Relaxed surfaces of Pt7Ge (Fm-3m)

Miller indices refer to the conventional cell with roughly a = 7.8 Å. A slab's termination, or an adsorbate's site, needn't be the most stable one. Unless it was free, the lattice is the bulk crystal's, which may come from another functional.

A (111) slab (3 Ge and 21 Pt atoms), relaxed in PBEsol with the first 8 atoms held:
24
Lattice="5.5406 0 0 -2.7703 4.7983 0 0 0 25.5298" pbc="T T F"
Pt 0 1.599 11.634
Ge 2.77 1.599 11.634
Pt -1.385 3.999 11.634
Pt 1.385 3.999 11.634
Pt 1.385 0.8 13.896
Pt 4.155 0.8 13.896
Pt 0 3.199 13.896
Pt 2.77 3.199 13.896
Pt 1.378 0.796 7.121
Pt 4.162 0.796 7.121
Ge 0 3.199 7.119
Pt 2.77 3.207 7.121
Pt 0 0 9.389
Pt -1.384 2.4 9.377
Pt 1.384 2.4 9.377
Pt 0 4.797 9.377
Pt 2.77 0 16.128
Pt -1.385 2.399 16.128
Pt 1.385 2.399 16.128
Ge 0 0 16.383
Pt 0 1.595 18.434
Pt 2.77 1.599 18.42
Pt -1.389 4.001 18.434
Pt 1.389 4.001 18.434

A (110) slab (4 Ge and 28 Pt atoms), relaxed in PBEsol with the first 12 atoms held:
32
Lattice="5.5406 0 0 0 7.8356 0 0 0 25.3013" pbc="T T F"
Pt 1.385 1.959 11.265
Pt 4.155 1.959 11.265
Pt 1.385 5.877 11.265
Pt 4.155 5.877 11.265
Pt 0 0 12.651
Pt 2.77 0 12.651
Ge 0 3.918 12.651
Pt 2.77 3.918 12.651
Pt 1.385 1.959 14.036
Pt 4.155 1.959 14.036
Pt 1.385 5.877 14.036
Pt 4.155 5.877 14.036
Pt 0 0 7.368
Pt 2.77 0 7.493
Pt 1.371 2.032 8.486
Pt 4.169 2.032 8.486
Pt 1.371 5.804 8.486
Pt 4.169 5.804 8.486
Pt 0 3.918 9.815
Pt 2.77 3.918 9.773
Ge 2.77 0 9.95
Pt 0 0 9.982
Pt 2.77 3.918 15.329
Pt 0 0 15.446
Pt 0 3.918 15.386
Pt 1.369 1.923 16.775
Pt 4.171 1.923 16.775
Pt 1.369 5.913 16.775
Pt 4.171 5.913 16.775
Ge 2.77 0 17.242
Ge 0 3.918 17.95
Pt 2.77 3.918 17.98

A (331) slab (6 Ge and 42 Pt atoms), relaxed in PBEsol with the first 20 atoms held:
48
Lattice="5.5406 0 0 2.7703 12.0755 0 0 0 25.0057" pbc="T T F"
Pt 1.385 2.86 10.705
Pt 4.155 2.86 10.705
Pt 2.77 8.898 10.705
Pt 5.541 8.898 10.705
Pt 2.77 5.084 11.604
Ge 5.541 5.084 11.604
Pt 4.155 11.122 11.604
Pt 6.926 11.122 11.604
Pt 2.77 1.271 12.503
Pt 5.541 1.271 12.503
Pt 4.155 7.309 12.503
Pt 6.926 7.309 12.503
Pt 1.385 3.496 13.402
Pt 4.155 3.496 13.402
Ge 2.77 9.533 13.402
Pt 5.541 9.533 13.402
Pt 2.77 5.72 14.3
Pt 5.541 5.72 14.3
Pt 4.155 11.758 14.3
Pt 6.926 11.758 14.3
Pt 5.559 0.234 7.325
Pt 2.808 0.222 7.505
Pt 1.397 2.426 7.999
Pt 4.198 2.437 7.989
Pt 5.421 8.273 8.094
Ge 2.826 8.317 8.163
Pt 6.968 10.385 8.77
Pt 4.148 10.486 8.849
Pt 2.795 4.502 8.866
Pt 5.574 4.544 8.892
Pt 6.971 6.698 9.67
Pt 4.173 6.633 9.783
Pt 5.528 0.626 9.89
Ge 2.779 0.733 9.9
Pt 4.138 7.977 15.098
Pt 6.924 7.978 15.116
Pt 5.529 1.961 15.195
Pt 1.376 4.085 16.103
Pt 4.19 4.142 16.13
Pt 2.786 10.197 16.167
Pt 5.543 10.205 16.211
Pt 1.392 0.375 16.861
Pt 4.169 0.355 16.869
Ge 2.804 2.33 16.966
Pt 2.719 6.243 16.954
Ge 5.598 6.277 16.988
Pt 4.205 8.331 17.681
Pt 6.937 8.42 17.706

A (211) slab (7 Ge and 49 Pt atoms), relaxed in PBEsol with the first 24 atoms held:
56
Lattice="5.5406 0 0 0 13.5717 0 0 0 24.6164" pbc="T T F"
Pt 1.385 4.524 10.309
Pt 4.155 4.524 10.309
Pt 1.385 11.31 10.309
Pt 4.155 11.31 10.309
Pt 0 2.262 11.109
Ge 2.77 2.262 11.109
Pt 0 9.048 11.109
Pt 2.77 9.048 11.109
Pt 1.385 0 11.908
Pt 4.155 0 11.908
Pt 1.385 6.786 11.908
Pt 4.155 6.786 11.908
Pt 0 4.524 12.708
Pt 2.77 4.524 12.708
Ge 0 11.31 12.708
Pt 2.77 11.31 12.708
Pt 1.385 2.262 13.508
Pt 4.155 2.262 13.508
Pt 1.385 9.048 13.508
Pt 4.155 9.048 13.508
Pt 0 0 14.307
Pt 2.77 0 14.307
Pt 0 6.786 14.307
Ge 2.77 6.786 14.307
Pt 1.415 13.342 7.307
Pt 4.126 13.342 7.307
Pt 1.351 6.595 7.39
Pt 4.189 6.595 7.39
Pt 0 4.347 7.868
Pt 2.77 4.384 7.914
Pt 0 11.207 7.918
Ge 2.77 11.196 7.909
Pt 1.388 2.2 8.565
Pt 4.152 2.2 8.565
Pt 1.399 9.05 8.605
Pt 4.141 9.05 8.605
Ge 0 6.869 9.522
Pt 0 0.02 9.561
Pt 2.77 0.08 9.611
Pt 2.77 6.823 9.61
Pt 1.378 4.496 15.026
Pt 4.162 4.496 15.026
Pt 1.385 11.292 15.066
Pt 4.156 11.292 15.066
Pt 2.77 2.335 15.943
Pt 0 9.044 16.037
Pt 2.77 9.136 16.074
Pt 1.398 0.159 16.695
Pt 4.143 0.159 16.695
Pt 1.403 6.857 16.664
Pt 4.138 6.857 16.664
Ge 0 2.142 17.15
Pt 0 4.528 17.32
Pt 2.77 4.65 17.302
Ge 2.77 11.447 17.299
Pt 0 11.484 17.322
